Relaxed structures from a DFT study of the gas-phase abstraction Ni(dmap)2 + H → Ni(CH3N(CH3)CH2CH(CH2)O)(dmap) + H2; dmap: 1-dimethylamino-2-propoxide

They can include metastable forms and fragments. Learned potentials proposed many of the starting structures.

A free molecule (10 C, 23 H, 2 N, 1 Ni and 2 O atoms, doublet), relaxed in ωB97X-D3(BJ):
38
pbc="F F F"
Ni 0.077 -0.069 0.08
C 3.509 -2.109 0.665
H 3.702 -1.759 1.682
H 4.166 -2.862 0.217
C 2.302 -1.601 -0.056
H 2.576 -1.5 -1.135
O 1.85 -0.392 0.47
C 1.136 -2.601 0.028
H 0.964 -2.831 1.089
H 1.321 -3.547 -0.515
N -0.085 -1.933 -0.484
C -1.304 -2.57 0.038
H -2.173 -1.994 -0.304
H -1.281 -2.55 1.136
H -1.371 -3.618 -0.305
C -0.128 -1.927 -1.957
H -1 -1.34 -2.272
H 0.781 -1.456 -2.354
H -0.202 -2.958 -2.349
C -3.458 1.887 -0.22
H -3.704 2.961 -0.269
H -3.783 1.489 0.755
H -4.024 1.364 -1.006
C -1.964 1.636 -0.414
H -1.677 2.073 -1.399
O -1.677 0.272 -0.369
C -1.137 2.321 0.672
H -1.54 2.019 1.651
H -1.146 3.426 0.613
N 0.253 1.809 0.594
C 0.962 1.979 1.872
H 0.405 1.464 2.666
H 1.049 3.052 2.126
H 1.954 1.52 1.786
C 1.017 2.467 -0.481
H 2.001 1.984 -0.548
H 1.137 3.546 -0.268
H 0.493 2.347 -1.437

A free molecule (10 C, 23 H, 2 N, 1 Ni and 2 O atoms, quartet), relaxed in ωB97X-D3(BJ):
38
pbc="F F F"
Ni -0.109 -0.223 0.042
C -1.694 0.033 3.258
H -0.732 0.168 3.759
H -2.6 0.426 3.732
C -1.782 -0.927 2.111
H -2.225 -1.872 2.514
O -0.533 -1.202 1.555
C -2.762 -0.472 1.001
H -3.023 -1.358 0.403
H -3.699 -0.052 1.416
N -2.102 0.48 0.093
C -2.705 0.496 -1.242
H -2.701 -0.52 -1.662
H -3.748 0.866 -1.212
H -2.1 1.142 -1.892
C -2.045 1.842 0.636
H -3.059 2.275 0.733
H -1.573 1.823 1.628
H -1.436 2.462 -0.037
C 1.96 1.363 -3.062
H 3.022 1.34 -3.359
H 1.393 0.684 -3.72
H 1.577 2.383 -3.217
C 1.769 0.955 -1.603
H 2.352 1.668 -0.978
O 0.421 0.998 -1.243
C 2.327 -0.458 -1.363
H 3.432 -0.49 -1.438
H 1.913 -1.124 -2.136
N 1.868 -0.966 -0.06
C 2.579 -0.35 1.064
H 3.653 -0.618 1.055
H 2.487 0.744 1.011
H 2.12 -0.692 2.002
C 1.935 -2.425 0.035
H 1.369 -2.874 -0.793
H 2.98 -2.787 -0.01
H 1.472 -2.739 0.981

The reactants' complex (10 C, 25 H, 2 N, 1 Ni and 2 O atoms, doublet), relaxed in ωB97X-D3(BJ):
40
pbc="F F F"
Ni -0.129 0.036 -0.117
C 3.257 1.893 1.134
H 4.098 2.344 0.582
H 2.892 2.622 1.872
H 3.626 1.009 1.681
C 2.121 1.492 0.198
H 1.779 2.406 -0.336
O 1.071 0.929 0.93
C 2.595 0.471 -0.843
H 3.053 -0.371 -0.301
H 3.351 0.886 -1.538
N 1.43 -0.052 -1.579
C 1.017 0.836 -2.67
H 0.863 1.853 -2.285
H 1.783 0.867 -3.469
H 0.065 0.473 -3.08
C 1.639 -1.41 -2.084
H 1.899 -2.077 -1.25
H 2.454 -1.442 -2.834
H 0.703 -1.769 -2.532
C -3.464 -0.116 -0.838
H -3.07 0.862 -0.524
H -3.617 -0.07 -1.927
H -4.442 -0.281 -0.355
C -2.475 -1.24 -0.517
H -2.904 -2.171 -0.942
O -1.225 -1.031 -1.109
C -2.27 -1.518 0.985
H -3.216 -1.504 1.557
H -1.845 -2.529 1.072
N -1.285 -0.581 1.567
C -1.898 0.606 2.172
H -2.574 1.087 1.456
H -1.103 1.317 2.432
H -2.473 0.337 3.079
C -0.403 -1.231 2.543
H 0.357 -0.507 2.866
H 0.108 -2.082 2.071
H -0.971 -1.598 3.42
H -0.798 1.254 -0.489
